Relaxed surfaces of PtBeO3 (R-3c)

Miller indices refer to the conventional cell with roughly a = 4.8 Å, c = 13.9 Å. A slab's termination, or an adsorbate's site, needn't be the most stable one. Unless it was free, the lattice is the bulk crystal's, which may come from another functional.

A (01-12) slab (6 Be, 18 O and 6 Pt atoms), relaxed in r2SCAN with the first 10 atoms held:
30
Lattice="4.809 0 0 0 5.4338 0 0 0 23.8142" pbc="T T F"
O 0.77 2.33 10.69
O 1.635 5.047 10.69
Pt 0 0.589 11.334
Pt 2.404 3.306 11.334
O 3.174 1.564 11.978
O 4.039 4.281 11.978
O 0.865 0.883 13.124
Be 2.404 0.883 13.124
Be 0 3.6 13.124
O 1.539 3.6 13.124
O 3.862 1.435 6.935
O 3.352 4.152 6.935
Pt 2.547 2.538 7.723
Pt 4.666 5.255 7.723
O 1.576 0.867 8.347
O 0.829 3.584 8.347
Be 2.373 0.21 9.472
O 3.938 0.489 9.538
Be 0.031 2.927 9.472
O 3.275 3.206 9.538
O 3.197 0.135 14.236
O 4.016 2.851 14.236
Pt 0.022 1.091 14.925
Pt 2.383 3.808 14.925
O 1.639 2.105 15.688
O 0.766 4.822 15.688
Be 2.941 2.073 16.616
Be 4.273 4.79 16.616
O 3.935 0.906 16.761
O 3.279 3.623 16.761

A (11-23) slab (20 Be, 60 O and 20 Pt atoms), relaxed in r2SCAN:
100
Lattice="8.3293 0 0 -2.7764 10.507 0 0 0 24.9092" pbc="T T F"
O 6.689 1.272 7.689
O 5.431 6.492 7.691
O 1.6 1.184 7.94
Pt 4.845 4.657 7.921
O 4.346 0.249 8.035
O 3.123 5.743 7.999
O 0.113 6.055 7.962
Be 1.721 9.211 7.983
Pt -0.191 2.348 8.213
O 4.092 2.857 8.321
O 1.422 3.619 8.258
Pt -1.266 7.433 8.289
O 2.947 8.381 8.335
O 0.2 8.82 8.324
Be 5.307 1.427 8.414
Be 2.479 2.483 8.36
O 6.759 3.872 8.367
Be 3.965 7.101 8.375
O 5.779 8.85 8.387
Pt 2.761 0.055 9.25
Pt 1.488 5.356 9.181
Be 5.566 9.601 9.69
Be 6.95 4.389 9.795
O 4.235 7.147 10.037
O 5.467 1.744 10.063
O 2.64 1.935 10.077
O -0.046 2.123 10.172
O 1.431 7.072 10.244
O -1.289 7.276 10.268
Pt 2.804 8.489 10.343
O 4.189 9.965 10.325
Pt 4.158 3.206 10.383
O -0.055 4.839 10.455
O -1.553 10.182 10.498
O 5.65 4.608 10.618
O 2.771 4.658 10.552
O 1.276 9.799 10.598
Be 1.33 2.147 10.906
Be 0.108 7.443 10.939
Pt 6.905 1.21 11.31
Pt 5.553 6.483 11.369
Be 4.163 0.104 11.899
Be 2.74 5.41 11.894
O 1.404 2.969 12.202
O 6.897 2.981 12.312
O -0.021 8.162 12.298
O 5.483 8.265 12.322
O 4.229 3.037 12.38
O 2.821 8.334 12.37
O 5.508 0.47 12.539
Pt 0 4.402 12.455
O 4.1 5.767 12.529
Pt -1.388 9.656 12.455
O 2.846 0.539 12.588
O 0.021 0.642 12.611
O 1.432 5.823 12.598
O -1.404 5.835 12.707
Be 5.589 3.394 13.015
Be 4.166 8.7 13.01
Pt 2.776 2.321 13.54
Pt 1.424 7.594 13.599
Be -0.108 1.361 13.97
Be -1.33 6.657 14.003
O 2.679 4.196 14.291
O 4.277 9.512 14.311
O 5.559 4.146 14.357
O -1.223 9.129 14.411
O 0.055 3.965 14.454
Pt 4.171 5.598 14.527
Pt 5.525 0.315 14.566
O 1.289 1.529 14.641
O 1.364 9.346 14.585
O 6.898 1.732 14.666
O 0.046 6.681 14.737
O 5.689 6.869 14.832
O 2.863 7.06 14.846
O 4.095 1.657 14.872
Be 1.379 4.415 15.114
Be -0.013 9.71 15.219
Pt 6.841 3.448 15.728
Pt 5.569 8.749 15.66
Be 4.364 1.703 16.535
O 1.571 4.932 16.542
Be 5.851 6.321 16.549
Be 3.022 7.377 16.496
O -0.227 10.461 16.522
O 5.382 0.423 16.574
Pt 1.266 1.371 16.62
O 4.237 5.947 16.588
O 5.353 10.491 16.586
O 6.908 5.185 16.651
Pt 0.191 6.456 16.696
O -0.113 2.749 16.947
O 5.207 3.061 16.911
O 3.983 8.555 16.875
Be 3.832 10.1 16.927
Pt 3.485 4.147 16.989
O -1.6 7.62 16.97
O 2.898 2.312 17.219
O 1.64 7.532 17.22

A (0001) slab (12 Be, 36 O and 12 Pt atoms), relaxed in r2SCAN with the first 20 atoms held:
60
Lattice="4.809 0 0 0 8.3293 0 0 0 27.0651" pbc="T T F"
O 4.039 1.444 11.781
Be 0 2.776 11.781
O 1.539 2.776 11.781
O 4.039 4.109 11.781
O 1.635 5.608 11.781
Be 2.404 6.941 11.781
O 3.944 6.941 11.781
O 1.635 8.274 11.781
Pt 2.404 1.388 12.949
Pt 0 5.553 12.949
Be 0 0 14.116
O 3.27 0 14.116
O 0.77 1.333 14.116
O 3.174 2.832 14.116
O 0.865 4.165 14.116
Be 2.404 4.165 14.116
O 3.174 5.498 14.116
O 0.77 6.996 14.116
Pt 0 2.776 15.284
Pt 2.404 6.941 15.284
O 1.568 0.067 7.327
O 3.969 1.321 7.328
O 1.683 2.774 7.328
Be 2.407 4.163 7.299
O 3.972 4.231 7.327
O 1.565 5.485 7.328
O 4.087 6.938 7.328
Be 0.002 8.328 7.299
Be 2.406 1.387 7.389
Be 0.002 5.552 7.389
Pt 0.002 2.776 8.467
Pt 2.407 6.94 8.467
O 3.171 0.035 9.545
O 0.852 1.399 9.541
O 3.194 2.727 9.545
O 0.766 4.2 9.544
O 3.257 5.563 9.54
O 0.791 6.891 9.546
Pt 0.001 0 10.578
Pt 2.405 4.165 10.578
O 4.055 4.335 16.249
Be 0.044 5.62 16.34
O 1.554 5.552 16.447
O 4.056 6.916 16.416
O 1.644 0.007 16.551
Be 2.379 1.357 16.603
O 3.927 1.451 16.575
O 1.462 2.667 16.74
Pt 2.595 4.259 17.585
Pt 4.776 8.268 17.734
Be 0.481 2.644 18.291
O 3.926 3.281 18.8
O 3.103 5.798 18.752
Be 2.325 7.101 18.917
O 3.204 0.028 18.998
O 0.807 6.95 19.022
O 0.629 1.254 19.053
O 1.483 3.707 19.142
Pt 0.012 5.113 19.218
Pt 2.483 1.854 19.29

A (10-11) slab (12 Be, 36 O and 12 Pt atoms), relaxed in r2SCAN:
60
Lattice="5.4338 0 0 -1.1779 8.625 0 0 0 26.1963" pbc="T T F"
O 0.995 0.846 7.564
O 3.733 4.511 7.631
O 1.008 3.888 7.654
O 3.772 0.089 7.94
Be 0.87 2.364 8.138
Be 2.422 0.671 8.233
Pt -0.135 5.416 8.175
O 2.452 2.275 8.922
O 4.265 6.809 8.992
Pt 5.304 0.128 9.059
Pt 2.398 4.261 9.054
O 1.619 6.158 9.161
O -0.222 2.094 9.328
O 1.81 0.133 9.923
Be 2.327 1.579 10.287
Be 4.35 5.95 10.282
O 3.802 4.507 10.414
O 1.22 3.918 10.779
O 3.235 8.23 10.777
Pt 1.512 7.279 11.012
Pt 4.905 3.007 11.103
O -0.194 6.348 11.422
O 3.2 1.976 11.456
O 0.473 1.475 11.962
Be 5.094 0.146 12.052
Be 1.845 4.469 12.094
O 2.472 5.885 12.121
O 1.262 8.278 12.783
O 4.587 3.96 12.853
Pt 2.128 1.631 13.098
Pt 4.256 5.944 13.098
O 3.925 7.927 13.343
O 1.816 3.609 13.414
Be 4.596 3.117 14.144
O 0.606 6.002 14.075
Be 1.233 7.419 14.102
O 3.783 1.787 14.234
O 1.056 1.287 14.74
O 3.272 5.54 14.775
Pt 4.784 0.256 15.093
Pt 1.566 4.609 15.184
O -0.157 3.657 15.419
O 1.858 7.97 15.417
O -0.724 7.381 15.782
Be 1.929 1.683 15.909
Be 4.162 5.938 15.914
O 2.446 3.129 16.273
O 4.478 1.168 16.868
O 1.459 5.729 17.035
Pt 4.386 3.134 17.138
Pt 0.68 7.626 17.142
O 4.247 5.079 17.204
O 1.804 0.988 17.275
Be 1.834 2.592 17.964
Pt 3.213 6.471 18.021
Be 3.386 0.899 18.058
O 0.484 3.173 18.256
O 2.071 7.999 18.542
O 3.261 2.416 18.632
O -0.655 7.376 18.565

A (01-12) slab (12 Be, 36 O and 12 Pt atoms), relaxed in r2SCAN:
60
Lattice="4.809 0 0 0 10.8677 0 0 0 24.9599" pbc="T T F"
Be 2.805 4.894 7.12
O 3.774 6.031 7.115
O 3.397 3.42 7.169
Be 0.007 3.539 7.894
O 1.341 4.729 7.904
O 0.796 7.752 8.079
O 1.477 10.365 8.133
O 0.848 2.235 8.183
Pt 4.801 6.116 8.783
Pt 0.081 0.511 8.929
Pt 2.414 3.227 8.916
Pt 2.245 8.711 8.866
O 4.149 4.202 9.405
O 3.209 7.052 9.545
O 3.96 9.708 9.544
O 3.237 1.544 9.593
O 0.925 6.29 10.638
Be 4.748 9.011 10.641
O 0.845 0.912 10.745
Be 2.408 0.889 10.695
O 1.514 3.491 10.727
Be 4.804 3.651 10.727
Be 2.452 6.323 10.67
O 1.51 9.107 10.684
O 3.271 5.547 11.721
O 4.046 8.347 11.832
O 3.124 0.245 11.901
O 4.026 2.932 11.855
Pt 0.036 6.591 12.441
Pt 4.773 1.199 12.519
Pt 2.404 3.895 12.48
Pt 2.404 9.329 12.48
O 0.783 4.858 13.105
O 1.685 7.545 13.059
O 0.762 10.311 13.128
O 1.538 2.243 13.239
Be 0.005 4.139 14.233
O 3.295 4.298 14.232
O 3.964 6.878 14.215
Be 2.357 1.467 14.29
O 3.883 1.5 14.322
Be 2.401 6.9 14.265
Be 0.061 9.647 14.319
O 3.299 9.55 14.276
O 1.6 0.737 15.415
O 1.572 6.246 15.367
O 0.849 8.95 15.416
O 0.66 3.587 15.555
Pt 2.395 4.562 16.044
Pt 4.728 7.278 16.031
Pt 2.564 9.946 16.094
Pt 0.008 1.673 16.177
O 3.96 5.555 16.777
O 3.332 8.293 16.827
O 4.013 0.038 16.881
O 3.468 3.06 17.056
Be 4.802 4.251 17.066
O 1.035 1.758 17.845
Be 2.004 2.895 17.84
O 1.411 4.37 17.791
